Relaxed crystal structures

ReBe3 (P63/mmc), relaxed in PBE:
{"group": "P6_3/mmc", "cell": {"a": 4.766, "c": 3.953}, "sites": [["Re", "2c", "1/3", "2/3", 0.25], ["Be", "6h", 0.8382, 0.6764, 0.25]]}
